Relaxed structures: I4/mcm V5Si3(100) on I41md NbAs(001)

1 cell of V5Si3(100) on 4 of NbAs(001), with [001] along [1-10]; the film is strained by +4.6% and +4.1% in the plane and −1.9% along its normal. The learned potential PET-MAD placed the film on the substrate, for up to three pairs of terminations. DFT then relaxed up to 6 Å on each side of the interface, with the rest of the substrate held and the rest of the film rigid, and the same atoms of each slab alone.

The interface (16 As, 16 Nb, 18 Si and 30 V atoms), relaxed in r2SCAN+rVV10:
80
Lattice="3.4535 3.4535 0 -6.9071 6.9071 0 0 0 38.4" pbc="T T F"
As -1.729 5.173 7.215
As 1.724 5.174 7.215
As -5.183 8.627 7.215
As -1.729 8.627 7.215
Nb 0 3.447 8.139
Nb -3.453 6.901 8.139
Nb 0 6.901 8.139
Nb -3.453 10.354 8.139
As 0.001 1.72 10.138
As -3.453 5.173 10.138
As 0.001 5.173 10.138
As -3.453 8.627 10.138
Nb -1.725 3.448 11.111
Nb 1.728 3.448 11.111
Nb -5.179 6.902 11.111
Nb -1.725 6.902 11.111
As 0.005 3.428 13.073
As -3.455 6.923 13.073
As 0.002 6.902 13.066
As -3.452 10.356 13.085
Nb 1.724 5.15 14.03
Nb -5.175 5.201 14.031
Nb -1.725 5.175 14.008
Nb -5.179 8.629 14.083
As -1.685 3.424 15.947
As -1.762 6.927 15.947
As 1.759 3.432 16.068
As -5.207 6.918 16.067
Nb -3.449 5.167 16.818
Nb 0.002 5.184 16.817
Nb -0.005 1.736 17.063
Nb -3.442 8.615 17.062
V -1.968 3.673 18.508
V -1.485 6.67 18.508
V 1.926 3.245 18.719
V -5.398 7.074 18.719
Si 0.21 4.961 19.362
Si -3.663 5.381 19.364
V -0.656 2.352 20.072
V -2.809 7.977 20.073
Si -5.186 8.617 20.727
Si -3.461 10.345 20.736
V -1.728 5.167 20.908
V -0.003 6.896 20.91
V 1.056 4.102 21.507
V -4.522 6.227 21.508
Si -1.418 3.127 22.319
Si -2.044 7.205 22.319
V 0.356 1.352 22.845
V -3.82 8.977 22.844
V -3.115 4.825 23.32
V -0.346 5.506 23.32
Si 1.45 3.713 23.881
Si -4.913 6.617 23.883
V -1.059 2.769 24.708
V -2.402 7.562 24.709
Si -1.73 5.165 25.39
Si -0.003 6.892 25.388
V -5.184 8.621 25.389
V -3.458 10.347 25.39
V 0.667 4.498 26.07
V -4.127 5.836 26.07
Si -0.269 1.978 26.872
Si -3.194 8.354 26.871
V -2.059 3.766 27.456
V -1.401 6.567 27.456
V 2.083 3.083 27.939
V -5.543 7.256 27.938
Si 0.27 4.885 28.443
Si -3.734 5.443 28.445
V -0.625 2.327 29.219
V -2.833 8.003 29.215
V -1.729 5.168 29.935
V 0.001 6.892 29.93
Si -5.18 8.622 30.101
Si -3.454 10.346 30.107
V 0.977 4.202 30.635
V -4.428 6.139 30.637
Si -1.414 3.131 31.325
Si -2.039 7.212 31.323

The strained slab of I4/mcm V5Si3(100) alone (18 Si and 30 V atoms), relaxed in r2SCAN+rVV10:
48
Lattice="3.4535 3.4535 0 -6.9071 6.9071 0 0 0 25.92" pbc="T T F"
V -2.03 3.736 6.595
V -1.437 6.598 6.595
V 2.021 3.137 6.977
V -5.49 7.194 6.977
Si 0.285 4.875 7.152
Si -3.751 5.458 7.152
V -0.654 2.36 8.003
V -2.812 7.972 8.003
V -1.734 5.164 8.73
V -0.009 6.893 8.73
Si -5.187 8.618 8.874
Si -3.461 10.346 8.874
V 1.02 4.137 9.453
V -4.489 6.193 9.453
Si -1.455 3.158 10.248
Si -2.015 7.171 10.248
V 0.324 1.381 10.905
V -3.792 8.95 10.905
V -3.122 4.827 11.292
V -0.347 5.503 11.292
Si 1.446 3.712 11.845
Si -4.917 6.616 11.846
V -1.063 2.768 12.672
V -2.406 7.562 12.673
Si -1.734 5.165 13.354
Si -0.007 6.892 13.352
V -5.188 8.62 13.352
V -3.462 10.347 13.353
V 0.664 4.497 14.034
V -4.131 5.835 14.033
Si -0.273 1.977 14.836
Si -3.198 8.354 14.835
V -2.062 3.766 15.42
V -1.405 6.566 15.42
V 2.079 3.082 15.903
V -5.547 7.255 15.902
Si 0.267 4.885 16.407
Si -3.738 5.442 16.409
V -0.629 2.326 17.183
V -2.836 8.002 17.18
V -1.733 5.167 17.899
V -0.003 6.891 17.895
Si -5.184 8.621 18.065
Si -3.457 10.345 18.071
V 0.973 4.201 18.599
V -4.431 6.138 18.601
Si -1.417 3.13 19.289
Si -2.042 7.212 19.287

The interface (16 As, 16 Nb, 18 Si and 30 V atoms), relaxed in r2SCAN+rVV10:
80
Lattice="3.4535 3.4535 0 -6.9071 6.9071 0 0 0 38.4" pbc="T T F"
As -1.729 5.173 7.423
As 1.724 5.174 7.423
As -5.183 8.627 7.423
As -1.729 8.627 7.423
Nb 0 3.447 8.347
Nb -3.453 6.901 8.347
Nb 0 6.901 8.347
Nb -3.453 10.354 8.347
As 0.001 1.72 10.346
As -3.453 5.173 10.346
As 0.001 5.173 10.346
As -3.453 8.627 10.346
Nb -1.725 3.448 11.319
Nb 1.728 3.448 11.319
Nb -5.179 6.902 11.319
Nb -1.725 6.902 11.319
As 0.001 3.45 13.262
As -3.457 3.507 13.273
As -3.452 6.903 13.31
As -3.447 10.299 13.273
Nb -1.701 5.233 14.247
Nb 1.728 5.176 14.164
Nb -5.204 8.573 14.247
Nb -1.726 8.63 14.351
As 1.84 3.391 16.052
As -1.837 3.509 16.052
As -1.679 6.841 16.331
As -5.226 6.966 16.331
Nb -0.13 1.864 17.112
Nb 0.132 5.037 17.112
Nb -3.584 5.275 17.392
Nb -3.321 8.533 17.392
Si 1.907 3.262 18.462
Si -1.906 3.639 18.462
V -1.052 6.224 19.045
V -5.854 7.584 19.045
Si -3.453 6.904 19.625
Si -1.726 8.631 19.643
V 0.001 3.45 19.881
V 1.728 5.177 19.884
V -2.818 4.551 20.484
V -4.088 9.257 20.484
Si 0.302 1.423 21.294
Si -0.301 5.479 21.294
V -4.821 6.557 21.759
V -2.085 7.251 21.759
V -1.399 3.122 22.276
V 1.401 3.779 22.276
Si -3.197 4.91 22.838
Si -3.709 8.899 22.837
V 0.672 1.053 23.661
V -0.671 5.847 23.662
Si 0.001 3.45 24.343
Si 1.728 5.177 24.341
V -3.453 6.905 24.342
V -1.727 8.632 24.343
V 2.399 2.782 25.023
V -2.396 4.121 25.023
Si -1.452 6.631 25.849
Si -5.451 7.18 25.848
V -0.322 2.048 26.402
V 0.325 4.857 26.401
V -3.767 5.499 26.778
V -3.134 8.316 26.78
Si 1.992 3.181 27.451
Si -1.995 3.714 27.451
V -1.03 6.211 28.206
V -5.87 7.595 28.207
Si -5.175 5.176 28.797
Si -3.449 6.904 28.803
V -0.001 3.451 29
V 1.729 5.173 28.998
V -2.854 4.577 29.673
V -4.045 9.229 29.673
Si 0.336 1.391 30.522
Si -0.329 5.513 30.522
V -4.817 6.53 30.743
V -2.087 7.273 30.744
V -1.402 3.137 31.064
V 1.41 3.772 31.063

The strained slab of I4/mcm V5Si3(100) alone (18 Si and 30 V atoms), relaxed in r2SCAN+rVV10:
48
Lattice="3.4535 3.4535 0 -6.9071 6.9071 0 0 0 25.92" pbc="T T F"
Si 2.046 3.139 6.62
Si -2.04 3.772 6.62
V -0.984 6.172 7.319
V -5.913 7.648 7.319
Si -5.178 5.182 7.86
Si -3.449 6.908 7.862
V -1.725 1.728 8.004
V 0.003 3.454 8.005
V -2.831 4.561 8.72
V -4.071 9.253 8.718
Si 0.282 1.447 9.503
Si -0.278 5.461 9.503
V -4.816 6.545 10.03
V -2.086 7.271 10.031
V -1.393 3.123 10.489
V 1.396 3.785 10.49
Si -3.183 4.909 11.077
Si -3.724 8.905 11.076
V 0.672 1.056 11.887
V -0.671 5.85 11.887
Si -1.725 1.726 12.566
Si 0.001 3.453 12.569
V -5.181 5.181 12.568
V -3.453 6.908 12.567
V 2.399 2.785 13.248
V -2.396 4.124 13.248
Si -1.452 6.634 14.074
Si -5.451 7.183 14.073
V -0.322 2.051 14.627
V 0.325 4.86 14.627
V -3.767 5.502 15.004
V -3.135 8.319 15.006
Si 1.991 3.184 15.676
Si -1.995 3.717 15.677
V -1.03 6.214 16.431
V -5.87 7.598 16.432
Si -5.176 5.179 17.023
Si -3.449 6.907 17.028
V -0.001 3.454 17.226
V 1.729 5.176 17.224
V -2.854 4.58 17.898
V -4.045 9.232 17.899
Si 0.336 1.394 18.747
Si -0.329 5.516 18.748
V -4.817 6.533 18.968
V -2.087 7.276 18.97
V -1.402 3.14 19.289
V 1.41 3.775 19.289

The interface (16 As, 16 Nb, 18 Si and 30 V atoms), relaxed in r2SCAN+rVV10:
80
Lattice="3.4535 3.4535 0 -6.9071 6.9071 0 0 0 38.4" pbc="T T F"
As -1.729 5.173 6.942
As 1.724 5.174 6.942
As -5.183 8.627 6.942
As -1.729 8.627 6.942
Nb 0 3.447 7.867
Nb -3.453 6.901 7.867
Nb 0 6.901 7.867
Nb -3.453 10.354 7.867
As 0.001 1.72 9.866
As -3.453 5.173 9.866
As 0.001 5.173 9.866
As -3.453 8.627 9.866
Nb -1.725 3.448 10.839
Nb 1.728 3.448 10.839
Nb -5.179 6.902 10.839
Nb -1.725 6.902 10.839
As 0.001 3.449 12.781
As -3.458 3.5 12.797
As -3.452 6.903 12.827
As -3.447 10.304 12.798
Nb -1.707 5.239 13.748
Nb 1.727 5.175 13.691
Nb -5.197 8.566 13.749
Nb -1.725 8.629 13.873
As 1.819 3.388 15.609
As -1.818 3.509 15.609
As -5.108 6.858 15.934
As -1.797 6.948 15.934
Nb -0.013 1.757 16.407
Nb 0.013 5.14 16.407
Nb -3.421 5.101 17.02
Nb -3.484 8.706 17.02
V -1.428 3.164 18.11
V 1.42 3.725 18.11
Si 0.272 1.422 18.906
Si -0.281 5.466 18.907
V -2.726 4.462 19.639
V -4.191 9.334 19.639
Si -1.731 8.625 19.845
Si -3.458 6.898 19.884
V -0.005 3.445 20.426
V 1.722 5.171 20.436
V -1.136 6.303 21.003
V -5.781 7.493 21.003
Si 2.026 3.135 21.848
Si -2.037 3.753 21.849
V -3.854 5.56 22.201
V -3.063 8.236 22.202
V -0.342 2.046 22.831
V 0.331 4.841 22.831
Si -1.477 6.641 23.369
Si -5.442 7.154 23.369
V 2.393 2.773 24.198
V -2.403 4.113 24.198
Si -0.004 3.443 24.878
Si 1.722 5.169 24.88
V -3.459 6.898 24.879
V -1.732 8.625 24.878
V 0.666 1.048 25.559
V -0.675 5.84 25.559
Si -3.196 4.905 26.378
Si -3.725 8.887 26.38
V -1.407 3.122 26.922
V 1.399 3.768 26.923
V -4.822 6.54 27.445
V -2.091 7.262 27.442
Si 0.263 1.447 27.918
Si -0.274 5.436 27.919
V -2.804 4.524 28.747
V -4.099 9.274 28.753
V -0.003 3.441 29.436
V 1.722 5.173 29.436
Si -3.455 6.897 29.611
Si -1.725 8.624 29.608
V -0.966 6.135 30.122
V -5.94 7.66 30.12
Si 2.053 3.123 30.991
Si -2.057 3.778 30.992
V -0.329 2.058 31.577
V 0.331 4.853 31.576

The strained slab of I4/mcm V5Si3(100) alone (18 Si and 30 V atoms), relaxed in r2SCAN+rVV10:
48
Lattice="3.4535 3.4535 0 -6.9071 6.9071 0 0 0 26.88" pbc="T T F"
V -1.391 3.105 6.726
V 1.378 3.788 6.725
Si 0.318 1.396 7.324
Si -0.329 5.497 7.323
V -2.703 4.414 8.207
V -4.218 9.382 8.205
Si -3.461 6.898 8.693
Si -1.734 8.625 8.693
V -0.008 3.446 8.884
V 1.72 5.17 8.884
V -1.084 6.247 9.547
V -5.839 7.548 9.546
Si 1.99 3.171 10.396
Si -2.006 3.716 10.396
V -3.825 5.534 10.887
V -3.097 8.26 10.887
V -0.344 2.051 11.387
V 0.328 4.835 11.387
Si -1.467 6.628 11.931
Si -5.457 7.166 11.93
V 2.389 2.773 12.759
V -2.407 4.113 12.759
Si -0.008 3.443 13.439
Si 1.718 5.169 13.441
V -3.463 6.898 13.44
V -1.736 8.625 13.439
V 0.663 1.048 14.12
V -0.679 5.84 14.12
Si -3.2 4.905 14.939
Si -3.728 8.888 14.94
V -1.41 3.122 15.483
V 1.395 3.768 15.484
V -4.825 6.54 16.005
V -2.094 7.262 16.003
Si 0.259 1.447 16.479
Si -0.277 5.436 16.48
V -2.807 4.524 17.308
V -4.103 9.274 17.314
V -0.006 3.441 17.996
V 1.718 5.173 17.997
Si -3.459 6.897 18.172
Si -1.729 8.624 18.169
V -0.97 6.135 18.683
V -5.943 7.66 18.681
Si 2.05 3.123 19.552
Si -2.061 3.778 19.553
V -0.333 2.058 20.138
V 0.328 4.853 20.137
